Relaxed structures from a DFT study of Au on Se's site in free-standing monolayer 2H-WSe2

They can include metastable forms and reference structures, such as a clean host or a free molecule. Learned potentials proposed many of the starting structures, and made any amorphous part.

A slab (AuSe71W36, charge -1), relaxed in HSE06:
108
Lattice="19.7233 0 0 -9.8616 17.0809 0 0 0 19" pbc="T T F"
Se -0.001 1.863 7.737
Se -1.645 4.778 7.699
Se 1.644 4.774 7.702
Se -3.288 7.597 7.744
Se 0 7.625 7.727
Se 3.287 7.595 7.746
Se -4.928 10.434 7.745
Se 4.928 10.433 7.746
Se 8.214 10.419 7.746
Se 11.509 10.419 7.745
Se -1.645 10.455 7.738
Se 1.646 10.455 7.738
Se -6.567 13.266 7.734
Se -3.287 13.292 7.741
Se 0.001 13.299 7.745
Se 3.288 13.293 7.742
Se 6.568 13.267 7.735
Se 9.862 13.255 7.73
Se -8.205 16.086 7.699
Se -4.941 16.139 7.742
Se 4.943 16.139 7.744
Se 8.207 16.087 7.701
Se 3.234 1.913 7.758
Se 6.556 1.902 7.754
Se 9.862 1.903 7.763
Se 13.167 1.902 7.754
Se 16.488 1.914 7.758
Se 4.917 4.737 7.759
Se 8.211 4.738 7.764
Se 11.511 4.738 7.763
Se 14.805 4.738 7.758
Se 6.57 7.58 7.753
Se 9.861 7.576 7.758
Se 13.153 7.581 7.753
Se -1.647 16.143 7.752
Se 1.648 16.143 7.753
W 9.866 16.987 9.337
W 6.563 0.002 9.411
W 9.862 0.002 9.416
W 13.162 0.003 9.411
W 4.907 2.843 9.412
W 8.205 2.84 9.421
W 11.518 2.841 9.421
W 14.816 2.845 9.411
W 1.546 2.95 9.378
W -1.549 2.956 9.375
W -3.262 5.701 9.408
W -0.001 5.723 9.383
W 3.262 5.699 9.409
W 6.562 5.69 9.419
W 9.861 5.683 9.422
W 13.161 5.69 9.418
W -4.928 8.54 9.409
W 4.927 8.539 9.41
W 8.214 8.529 9.414
W 11.509 8.529 9.413
W -1.644 8.559 9.398
W 1.644 8.559 9.398
W -3.287 11.395 9.403
W 0 11.399 9.401
W 3.287 11.395 9.404
W 6.572 11.378 9.405
W 9.862 11.366 9.401
W 13.151 11.378 9.404
W -4.934 14.233 9.399
W -1.646 14.241 9.407
W 1.647 14.241 9.407
W 4.936 14.234 9.4
W 8.214 14.213 9.385
W 11.511 14.212 9.384
W -6.613 17.053 9.393
W 6.615 17.054 9.394
Se 3.191 1.907 11.024
Se 16.533 1.91 11.023
Se 9.862 13.271 11.047
Se 6.546 1.894 11.078
Se 9.862 1.897 11.078
Se 13.177 1.895 11.078
Se 4.905 4.739 11.072
Se 8.208 4.739 11.08
Se 11.515 4.739 11.079
Se 14.818 4.74 11.071
Se -1.594 4.78 11.089
Se 1.591 4.778 11.089
Se -3.276 7.599 11.065
Se 0 7.614 11.053
Se 3.275 7.597 11.066
Se 6.565 7.588 11.076
Se 9.862 7.585 11.076
Se 13.158 7.588 11.076
Se -4.927 10.44 11.066
Se 4.927 10.44 11.067
Se 8.216 10.431 11.068
Se 11.507 10.431 11.067
Se -1.643 10.451 11.063
Se 1.643 10.45 11.063
Se -6.577 13.282 11.06
Se -3.293 13.292 11.065
Se 0 13.293 11.065
Se 3.294 13.292 11.065
Se 6.578 13.282 11.061
Se -8.243 16.114 11.058
Se -4.955 16.135 11.058
Se -1.651 16.135 11.071
Se 1.652 16.136 11.072
Se 4.957 16.136 11.059
Se 8.248 16.116 11.057
Au -0.003 1.831 11.301

A slab (AuSe71W36, charge -1), relaxed in HSE06:
108
Lattice="19.7233 0 0 -9.8616 17.0809 0 0 0 19" pbc="T T F"
Se 3.317 1.888 7.711
Se 16.409 1.907 7.73
Se 1.637 4.736 7.741
Se -1.665 4.763 7.73
Se -8.194 16.111 7.711
Se 8.222 16.142 7.742
Se -0.014 1.906 7.776
Se 6.583 1.895 7.756
Se 9.861 1.897 7.762
Se 13.139 1.899 7.756
Se 4.927 4.74 7.761
Se 8.215 4.744 7.762
Se 11.498 4.747 7.762
Se 14.78 4.752 7.758
Se -3.293 7.599 7.755
Se -0.002 7.584 7.759
Se 3.285 7.588 7.757
Se 6.571 7.59 7.765
Se 9.857 7.594 7.767
Se 13.143 7.597 7.762
Se -4.93 10.439 7.762
Se -1.641 10.437 7.758
Se 1.646 10.436 7.76
Se 4.932 10.438 7.765
Se 8.217 10.441 7.765
Se 11.504 10.441 7.762
Se -6.568 13.279 7.756
Se -3.279 13.279 7.755
Se 0.006 13.282 7.76
Se 3.291 13.285 7.76
Se 6.577 13.289 7.757
Se 9.864 13.291 7.762
Se -4.917 16.124 7.754
Se -1.634 16.127 7.755
Se 1.646 16.13 7.758
Se 4.936 16.137 7.76
W 3.288 -0.001 9.401
W 13.147 0.001 9.418
W 16.437 0.029 9.411
W 1.705 2.806 9.37
W 4.929 2.828 9.414
W 8.217 2.845 9.422
W 11.502 2.847 9.423
W 14.781 2.845 9.412
W 18.017 2.883 9.383
W -3.291 5.704 9.412
W -0.025 5.677 9.41
W 3.277 5.689 9.412
W 6.572 5.69 9.423
W 9.856 5.694 9.425
W 13.139 5.699 9.421
W -4.933 8.543 9.422
W -1.646 8.541 9.418
W 1.644 8.537 9.419
W 4.925 8.537 9.424
W 8.214 8.543 9.426
W 11.503 8.545 9.425
W -6.574 11.388 9.422
W -3.282 11.386 9.42
W 0.002 11.384 9.42
W 3.287 11.387 9.422
W 6.575 11.394 9.424
W 9.864 11.391 9.423
W -8.202 14.245 9.414
W -4.922 14.226 9.415
W -1.639 14.231 9.419
W 1.648 14.234 9.421
W 4.934 14.236 9.419
W 8.217 14.245 9.412
W -9.794 17.048 9.37
W -3.276 17.077 9.415
W 0.003 17.077 9.421
Se 3.281 1.871 11.086
Se 6.572 1.891 11.079
Se 9.861 1.895 11.082
Se 13.148 1.898 11.081
Se 16.438 1.91 11.083
Se -1.653 4.737 11.083
Se 1.624 4.695 11.051
Se 4.919 4.734 11.072
Se 8.213 4.742 11.085
Se 11.502 4.745 11.084
Se 14.789 4.747 11.071
Se -3.287 7.592 11.081
Se -0.002 7.577 11.071
Se 3.279 7.578 11.081
Se 6.569 7.588 11.084
Se 9.858 7.594 11.085
Se 13.147 7.594 11.084
Se -4.928 10.44 11.082
Se -1.641 10.434 11.082
Se 1.644 10.433 11.082
Se 4.93 10.438 11.082
Se 8.218 10.445 11.084
Se 11.505 10.444 11.085
Se -6.57 13.29 11.079
Se -3.282 13.283 11.081
Se 0.004 13.283 11.08
Se 3.292 13.287 11.082
Se 6.582 13.299 11.081
Se 9.865 13.301 11.072
Se -4.928 16.13 11.064
Se -1.64 16.128 11.081
Se 1.648 16.131 11.082
Se 4.942 16.141 11.071
Se -8.198 16.151 11.087
Se 8.252 16.174 11.051
Au -0.036 1.918 11.289

A slab (AuSe71W36, charge -2, net moment 1 μB), relaxed in r2SCAN+rVV10:
108
Lattice="19.7951 0 0 -9.8975 17.143 0 0 0 19" pbc="T T F"
Se 3.293 1.894 7.792
Se 6.593 1.903 7.815
Se 9.898 1.905 7.822
Se 13.202 1.905 7.814
Se 16.504 1.899 7.796
Se -1.654 4.809 7.76
Se 1.646 4.8 7.766
Se 4.937 4.756 7.82
Se 8.243 4.757 7.824
Se 11.549 4.759 7.823
Se 14.854 4.761 7.818
Se -3.299 7.632 7.809
Se 0 7.643 7.801
Se 3.297 7.627 7.81
Se 6.594 7.612 7.819
Se 9.896 7.611 7.823
Se 13.199 7.615 7.818
Se -4.945 10.475 7.814
Se -1.648 10.49 7.807
Se 1.651 10.489 7.807
Se 4.947 10.474 7.815
Se 8.245 10.465 7.816
Se 11.55 10.465 7.815
Se -6.588 13.319 7.805
Se -3.293 13.335 7.809
Se 0.002 13.341 7.813
Se 3.298 13.336 7.81
Se 6.593 13.321 7.806
Se 9.899 13.317 7.808
Se -8.225 16.152 7.768
Se -4.947 16.188 7.809
Se -1.646 16.193 7.813
Se 1.65 16.194 7.814
Se 4.953 16.191 7.811
Se 8.233 16.16 7.775
Se -0.003 1.89 7.856
W 1.673 2.935 9.432
W -1.673 2.958 9.431
W 9.912 17.026 9.424
W 4.933 2.841 9.472
W 14.86 2.846 9.47
W 8.243 2.853 9.484
W 11.552 2.854 9.484
W -3.275 5.731 9.469
W -0.008 5.733 9.458
W 3.272 5.724 9.471
W 6.588 5.71 9.482
W 9.896 5.707 9.487
W 13.203 5.713 9.48
W -4.947 8.575 9.479
W -1.648 8.591 9.47
W 1.648 8.59 9.47
W 4.946 8.573 9.48
W 8.243 8.565 9.483
W 11.551 8.565 9.483
W -6.594 11.421 9.477
W -3.295 11.434 9.476
W 0.001 11.436 9.474
W 3.297 11.433 9.476
W 6.596 11.422 9.478
W 9.899 11.415 9.473
W -8.228 14.279 9.461
W -4.941 14.28 9.471
W -1.648 14.29 9.476
W 1.653 14.29 9.477
W 4.946 14.283 9.472
W 8.236 14.28 9.461
W -6.617 17.118 9.464
W -3.297 17.137 9.476
W 0.001 17.14 9.481
W 3.301 17.14 9.476
W 6.62 17.126 9.466
Se 3.249 1.898 11.122
Se 6.582 1.898 11.142
Se 9.898 1.902 11.146
Se 13.214 1.901 11.142
Se 16.548 1.909 11.118
Se 1.615 4.771 11.149
Se 4.923 4.753 11.129
Se 8.239 4.757 11.147
Se 11.555 4.758 11.146
Se 14.869 4.757 11.127
Se -3.29 7.627 11.138
Se -0.001 7.632 11.126
Se 3.287 7.622 11.138
Se 6.59 7.613 11.146
Se 9.897 7.614 11.146
Se 13.204 7.615 11.145
Se -4.944 10.479 11.142
Se -1.647 10.485 11.14
Se 1.649 10.485 11.141
Se 4.945 10.477 11.142
Se 8.248 10.473 11.142
Se 11.548 10.473 11.142
Se -6.593 13.331 11.137
Se -3.298 13.336 11.14
Se 0.002 13.339 11.139
Se 3.302 13.337 11.141
Se 6.598 13.333 11.137
Se 9.9 13.333 11.118
Se -8.254 16.184 11.142
Se -4.956 16.189 11.128
Se -1.65 16.191 11.144
Se 1.654 16.192 11.144
Se 4.961 16.192 11.129
Se 8.267 16.187 11.135
Au -0.009 1.87 11.24
Se -1.624 4.781 11.156

A slab (AuSe71W36, charge -2, net moment 3 μB), relaxed in r2SCAN+rVV10:
108
Lattice="19.7951 0 0 -9.8975 17.143 0 0 0 19" pbc="T T F"
Se 0.001 1.905 7.66
Se 3.314 1.906 7.67
Se 6.604 1.903 7.715
Se 9.897 1.903 7.725
Se 13.191 1.902 7.714
Se 16.483 1.904 7.669
Se -1.656 4.773 7.669
Se 1.656 4.772 7.671
Se 4.95 4.763 7.714
Se 8.249 4.761 7.725
Se 11.547 4.761 7.725
Se 14.846 4.761 7.713
Se -3.3 7.624 7.713
Se 0 7.621 7.711
Se 3.3 7.625 7.714
Se 6.599 7.621 7.725
Se 9.898 7.619 7.729
Se 13.197 7.62 7.725
Se -4.947 10.477 7.725
Se -1.648 10.479 7.72
Se 1.65 10.48 7.72
Se 4.948 10.477 7.724
Se 8.247 10.476 7.725
Se 11.549 10.476 7.725
Se -6.593 13.33 7.714
Se -3.295 13.332 7.721
Se 0 13.333 7.725
Se 3.296 13.333 7.72
Se 6.594 13.33 7.713
Se 9.898 13.333 7.713
Se -8.241 16.181 7.671
Se -4.946 16.19 7.713
Se -1.647 16.188 7.721
Se 1.646 16.188 7.72
Se 4.947 16.189 7.711
Se 8.243 16.179 7.67
W -1.652 2.859 9.303
W 1.654 2.856 9.303
W -9.898 17.141 9.304
W 3.281 0.013 9.356
W 6.6 -0.001 9.378
W 16.516 0.01 9.355
W 4.942 2.846 9.364
W 14.855 2.845 9.363
W 8.247 2.854 9.387
W 11.549 2.854 9.387
W -3.285 5.712 9.363
W -0.001 5.692 9.355
W 3.285 5.714 9.363
W 6.597 5.714 9.383
W 9.898 5.713 9.392
W 13.2 5.713 9.383
W -4.945 8.572 9.386
W -1.648 8.573 9.377
W 1.649 8.573 9.377
W 4.946 8.572 9.386
W 8.248 8.572 9.392
W 11.549 8.572 9.391
W -6.596 11.432 9.386
W -3.296 11.43 9.387
W 0 11.428 9.387
W 3.297 11.431 9.387
W 6.597 11.432 9.386
W 9.898 11.431 9.383
W -8.241 14.299 9.363
W -4.946 14.285 9.378
W -1.649 14.285 9.387
W 1.65 14.286 9.387
W 4.948 14.286 9.377
W 8.242 14.298 9.363
W 0 17.139 9.388
W 3.298 17.141 9.378
Se 3.243 1.909 11.022
Se 6.581 1.902 11.043
Se 13.215 1.902 11.042
Se 16.555 1.907 11.02
Se -1.624 4.71 11.02
Se 1.623 4.71 11.019
Se 14.867 4.749 11.029
Se 4.929 4.752 11.03
Se -3.288 7.604 11.041
Se 0 7.594 11.027
Se 3.288 7.605 11.042
Se -1.648 10.47 11.049
Se 1.649 10.471 11.049
Se -6.605 13.35 11.042
Se -3.303 13.336 11.049
Se 3.304 13.338 11.049
Se 6.606 13.351 11.042
Se 9.898 13.357 11.03
Se -8.279 16.241 11.02
Se -4.97 16.203 11.028
Se -1.655 16.192 11.05
Se 1.655 16.192 11.05
Se 4.971 16.203 11.028
Se 8.28 16.239 11.021
Se 9.898 1.903 11.051
Se 8.242 4.759 11.051
Se 11.555 4.759 11.051
Se 6.593 7.616 11.051
Se 9.898 7.619 11.055
Se 13.203 7.615 11.051
Se -4.947 10.477 11.05
Se 4.948 10.478 11.05
Se 8.249 10.484 11.051
Se 11.547 10.484 11.051
Se 0.001 13.333 11.052
Au -0.002 1.906 11.34

A slab (AuSe71W36, charge +1), relaxed in rev-vdW-DF2:
108
Lattice="19.8263 0 0 -9.9132 17.1701 0 0 0 19" pbc="T T F"
Se 0.001 1.907 7.699
Se 3.302 1.925 7.689
Se 6.608 1.913 7.718
Se 9.913 1.911 7.722
Se 13.218 1.913 7.717
Se 16.524 1.925 7.688
Se -1.666 4.759 7.688
Se 1.665 4.758 7.689
Se 4.958 4.77 7.721
Se 8.262 4.771 7.721
Se 11.564 4.771 7.721
Se 14.868 4.77 7.721
Se -3.309 7.628 7.717
Se 0 7.62 7.722
Se 3.308 7.627 7.718
Se 6.61 7.631 7.721
Se 9.913 7.631 7.723
Se 13.215 7.631 7.721
Se -4.959 10.491 7.722
Se -1.653 10.49 7.718
Se 1.654 10.49 7.718
Se 4.959 10.491 7.722
Se 8.262 10.491 7.721
Se 11.564 10.491 7.721
Se -6.614 13.353 7.718
Se -3.308 13.355 7.718
Se 0 13.355 7.72
Se 3.307 13.355 7.718
Se 6.614 13.353 7.717
Se 9.913 13.353 7.721
Se -8.277 16.21 7.689
Se -4.966 16.222 7.722
Se -1.654 16.219 7.718
Se 1.654 16.219 7.718
Se 4.966 16.222 7.721
Se 8.277 16.21 7.688
W 3.269 0.021 9.385
W 6.605 0.007 9.399
W 9.913 0.001 9.401
W 13.221 0.007 9.398
W 16.558 0.021 9.384
W -1.654 2.862 9.358
W 1.654 2.863 9.359
W 4.949 2.86 9.4
W 8.257 2.864 9.404
W 11.568 2.864 9.403
W 14.877 2.859 9.399
W -3.299 5.718 9.399
W -0.001 5.682 9.384
W 3.298 5.717 9.399
W 6.61 5.724 9.404
W 9.913 5.723 9.405
W 13.216 5.724 9.403
W -1.657 8.578 9.398
W 1.656 8.578 9.398
W 4.957 8.581 9.403
W 8.261 8.585 9.405
W 11.565 8.585 9.405
W 14.869 8.581 9.403
W -3.305 11.446 9.401
W 0 11.442 9.399
W 3.305 11.446 9.401
W 6.613 11.448 9.403
W 9.913 11.445 9.403
W 13.214 11.448 9.403
W -8.263 14.317 9.399
W -4.965 14.308 9.399
W -1.656 14.311 9.399
W 1.656 14.31 9.399
W 4.964 14.308 9.398
W 8.263 14.317 9.399
W -9.913 17.167 9.358
Se 3.276 1.908 11.071
Se 6.602 1.909 11.084
Se 9.913 1.908 11.083
Se 13.224 1.909 11.083
Se 16.55 1.907 11.071
Se -1.638 4.744 11.071
Se 1.637 4.744 11.071
Se 4.956 4.77 11.081
Se 8.261 4.77 11.087
Se 11.566 4.77 11.087
Se 14.87 4.769 11.081
Se -3.302 7.625 11.083
Se 0 7.608 11.066
Se 3.302 7.625 11.083
Se 6.609 7.631 11.087
Se 9.913 7.631 11.087
Se 13.217 7.631 11.087
Se -4.957 10.493 11.083
Se -1.651 10.488 11.081
Se 1.652 10.488 11.081
Se 4.957 10.493 11.083
Se 8.261 10.493 11.087
Se 11.565 10.493 11.087
Se -6.613 13.359 11.083
Se -3.308 13.357 11.081
Se 0 13.355 11.078
Se 3.308 13.358 11.081
Se 6.612 13.36 11.083
Se 9.913 13.355 11.081
Se -8.275 16.242 11.071
Se -4.976 16.228 11.067
Se -1.657 16.218 11.081
Se 1.657 16.218 11.08
Se 4.977 16.228 11.066
Se 8.275 16.242 11.071
Au 0.001 1.908 11.312

A slab (AuSe71W36, net moment 1 μB), relaxed in rev-vdW-DF2:
108
Lattice="19.8263 0 0 -9.9132 17.1701 0 0 0 19" pbc="T T F"
Se -0.017 1.898 7.747
Se 3.287 1.918 7.731
Se 6.6 1.911 7.749
Se 13.217 1.912 7.741
Se 16.52 1.921 7.717
Se 1.652 4.75 7.731
Se -1.669 4.795 7.693
Se 11.559 4.77 7.747
Se 14.864 4.773 7.739
Se -3.31 7.641 7.734
Se 0.002 7.631 7.742
Se 3.303 7.622 7.749
Se 9.907 7.628 7.749
Se 13.213 7.632 7.74
Se -4.956 10.493 7.74
Se -1.649 10.497 7.737
Se 1.657 10.494 7.743
Se 8.258 10.487 7.747
Se 11.564 10.488 7.741
Se -6.603 13.345 7.734
Se 9.914 13.347 7.739
Se -3.299 13.356 7.737
Se 0.006 13.358 7.744
Se 3.311 13.357 7.745
Se 6.612 13.351 7.741
Se -8.247 16.189 7.692
Se -4.956 16.218 7.742
Se -1.649 16.22 7.744
Se 1.657 16.22 7.745
Se 4.972 16.225 7.75
Se 8.271 16.208 7.716
Se 9.909 1.91 7.751
Se 4.946 4.763 7.757
Se 8.253 4.768 7.752
Se 6.603 7.625 7.752
Se 4.957 10.488 7.751
W 6.609 0.001 9.425
W 9.915 0 9.428
W 13.224 0.007 9.425
W 16.556 0.02 9.413
W 1.629 2.849 9.408
W -1.667 2.933 9.373
W 4.941 2.852 9.433
W 8.253 2.86 9.432
W 11.567 2.863 9.428
W 14.874 2.864 9.415
W -3.299 5.734 9.412
W -0.017 5.704 9.41
W 3.288 5.715 9.433
W 6.601 5.719 9.435
W 9.908 5.721 9.431
W 13.214 5.728 9.423
W -4.959 8.586 9.42
W -1.657 8.588 9.417
W 1.653 8.585 9.425
W 4.951 8.579 9.433
W 8.256 8.582 9.431
W 11.564 8.584 9.425
W -6.609 11.444 9.421
W -3.301 11.448 9.419
W 0.002 11.447 9.422
W 3.305 11.449 9.428
W 6.611 11.448 9.429
W 9.915 11.441 9.423
W -8.249 14.308 9.412
W -4.956 14.303 9.417
W -1.651 14.31 9.422
W 1.659 14.312 9.426
W 4.966 14.31 9.425
W 8.265 14.31 9.415
W -9.859 17.121 9.372
W -6.634 17.166 9.41
Se 3.266 1.889 11.101
Se 6.598 1.902 11.112
Se 9.913 1.907 11.109
Se 13.229 1.912 11.106
Se 16.561 1.929 11.085
Se 1.617 4.747 11.101
Se -1.649 4.777 11.109
Se 4.944 4.762 11.113
Se 8.256 4.766 11.114
Se 11.567 4.77 11.109
Se 14.873 4.775 11.094
Se -3.305 7.634 11.099
Se -0.005 7.622 11.091
Se 3.294 7.625 11.112
Se 6.604 7.628 11.114
Se 9.912 7.63 11.11
Se 13.218 7.633 11.105
Se -4.955 10.494 11.101
Se -1.651 10.493 11.101
Se 1.651 10.493 11.106
Se 4.956 10.493 11.109
Se 8.262 10.493 11.109
Se 11.567 10.492 11.106
Se -6.607 13.353 11.1
Se -3.304 13.355 11.101
Se 0.003 13.356 11.103
Se 3.312 13.36 11.107
Se 6.618 13.362 11.106
Se 9.919 13.355 11.095
Se -8.253 16.216 11.109
Se -4.967 16.216 11.091
Se -1.652 16.216 11.106
Se 1.66 16.22 11.107
Se 4.981 16.23 11.093
Se 8.299 16.24 11.085
Au -0.033 1.889 11.308

A slab (AuSe71W36, charge -1, net moment 2 μB), relaxed in rev-vdW-DF2:
108
Lattice="19.8263 0 0 -9.9132 17.1701 0 0 0 19" pbc="T T F"
Se 3.319 1.909 7.726
Se 16.509 1.907 7.725
Se -1.659 4.782 7.725
Se 1.659 4.783 7.725
Se -8.253 16.206 7.725
Se 8.253 16.204 7.723
Se 0.002 1.908 7.793
Se 6.612 1.907 7.753
Se 9.913 1.907 7.759
Se 13.214 1.907 7.752
Se 4.956 4.77 7.758
Se 8.261 4.769 7.759
Se 11.565 4.769 7.759
Se 14.871 4.768 7.758
Se -3.305 7.634 7.752
Se 0 7.628 7.757
Se 3.306 7.635 7.753
Se 6.609 7.632 7.759
Se 9.913 7.631 7.762
Se 13.218 7.631 7.759
Se -4.956 10.493 7.759
Se -1.652 10.494 7.753
Se 1.652 10.495 7.753
Se 4.956 10.493 7.758
Se 8.261 10.493 7.758
Se 11.566 10.493 7.758
Se -6.606 13.352 7.752
Se -3.303 13.354 7.753
Se 0 13.354 7.756
Se 3.303 13.354 7.753
Se 6.607 13.352 7.752
Se 9.914 13.355 7.757
Se -4.959 16.218 7.758
Se -1.651 16.215 7.753
Se 1.65 16.215 7.753
Se 4.96 16.218 7.757
W 3.291 0.01 9.428
W 6.613 0 9.434
W 13.213 -0.001 9.433
W 16.538 0.007 9.426
W 14.871 2.849 9.43
W 1.704 2.894 9.4
W 4.956 2.851 9.43
W 8.259 2.86 9.439
W 11.566 2.86 9.438
W 18.125 2.891 9.399
W -3.294 5.728 9.43
W 0 5.707 9.427
W 3.294 5.729 9.43
W 6.609 5.724 9.437
W 9.913 5.721 9.44
W 13.217 5.723 9.437
W -4.955 8.584 9.438
W -1.654 8.589 9.433
W 1.654 8.59 9.434
W 4.955 8.585 9.438
W 8.26 8.586 9.44
W 11.567 8.586 9.44
W -6.608 11.448 9.438
W -3.301 11.448 9.436
W 0 11.445 9.435
W 3.302 11.449 9.436
W 6.609 11.448 9.438
W 9.913 11.446 9.436
W -8.251 14.315 9.429
W -4.954 14.304 9.434
W -1.653 14.309 9.435
W 1.653 14.309 9.435
W 4.954 14.304 9.433
W 8.252 14.315 9.429
W 9.911 17.111 9.399
W 0 17.166 9.437
Se 3.288 1.907 11.118
Se 6.604 1.905 11.117
Se 9.913 1.905 11.117
Se 13.222 1.904 11.117
Se 16.54 1.906 11.117
Se -1.642 4.756 11.117
Se 1.642 4.758 11.118
Se 4.949 4.766 11.107
Se 8.258 4.768 11.12
Se 11.568 4.767 11.119
Se 14.878 4.764 11.106
Se -3.299 7.628 11.117
Se 0 7.623 11.104
Se 3.3 7.63 11.117
Se 6.607 7.63 11.119
Se 9.913 7.631 11.119
Se 13.221 7.629 11.119
Se -4.954 10.494 11.116
Se -1.651 10.492 11.117
Se 1.651 10.493 11.117
Se 4.955 10.495 11.117
Se 8.261 10.496 11.119
Se 11.565 10.496 11.119
Se -6.608 13.36 11.116
Se -3.304 13.355 11.117
Se 0 13.354 11.114
Se 3.305 13.356 11.117
Se 6.609 13.36 11.116
Se 9.914 13.364 11.106
Se -8.268 16.233 11.116
Se -4.964 16.221 11.104
Se -1.653 16.215 11.118
Se 1.653 16.215 11.117
Se 4.965 16.22 11.103
Se 8.267 16.231 11.118
Au 0.003 1.905 11.277
